Relaxed surfaces of Ga3Ho6Ni13 (P-3m1)

Miller indices refer to the conventional cell with roughly a = 5.1 Å, c = 44.6 Å. A slab's termination, or an adsorbate's site, needn't be the most stable one. Unless it was free, the lattice is the bulk crystal's, which may come from another functional.

A (0001) slab (9 Ga, 18 Ho and 39 Ni atoms), relaxed in r2SCAN with the first 52 atoms held:
66
Lattice="5.0545 0 0 -2.5272 4.3773 0 0 0 58.591" pbc="T T F"
Ho 0 2.918 12.488
Ni 1.265 0.731 13.777
Ni 3.789 0.731 13.777
Ni 2.527 2.916 13.777
Ga 0 0 15.743
Ni 2.527 1.459 15.744
Ho 0 2.918 15.731
Ni 1.266 0.731 17.707
Ni 3.788 0.731 17.707
Ni 2.527 2.915 17.707
Ho 0 2.918 18.973
Ga 2.527 1.459 19.758
Ho 0 0 20.315
Ni 2.527 0.002 21.79
Ni 1.265 2.188 21.79
Ni 3.789 2.188 21.79
Ho 0 0 23.287
Ga 0 2.918 23.797
Ho 2.527 1.459 24.546
Ni 0 1.437 25.831
Ni -1.283 3.659 25.831
Ni 1.283 3.659 25.831
Ni 0 0 27.777
Ho 2.527 1.459 27.777
Ni 0 2.918 27.783
Ni 0 1.489 29.727
Ni -1.237 3.633 29.727
Ni 1.237 3.633 29.727
Ho 2.527 1.459 31.003
Ga 0 0 31.705
Ho 0 2.918 32.406
Ni 1.29 0.745 33.682
Ni 3.765 0.745 33.682
Ni 2.527 2.888 33.682
Ni 0 0 35.632
Ni 2.527 1.459 35.627
Ho 0 2.918 35.632
Ni 1.244 0.718 37.579
Ni 3.81 0.718 37.579
Ni 2.527 2.941 37.579
Ho 0 2.918 38.863
Ga 2.527 1.459 39.613
Ho 0 0 40.122
Ni -1.262 2.189 41.62
Ni 1.262 2.189 41.62
Ni 0 4.376 41.62
Ho 0 0 43.094
Ga 0 2.918 43.651
Ho 2.527 1.459 44.436
Ni 0 1.462 45.702
Ni -1.261 3.646 45.702
Ni 1.261 3.646 45.702
Ga 0 2.918 7.908
Ho 0 0 8.011
Ni 2.527 0.045 9.729
Ni 1.302 2.166 9.729
Ni 3.752 2.166 9.729
Ho 0 0 11.111
Ga 2.527 1.459 11.804
Ga 0 0 47.633
Ho 2.527 1.459 47.728
Ni 0 2.918 47.673
Ni 0 1.466 49.576
Ni -1.258 3.644 49.576
Ni 1.258 3.644 49.576
Ho 2.527 1.459 50.895
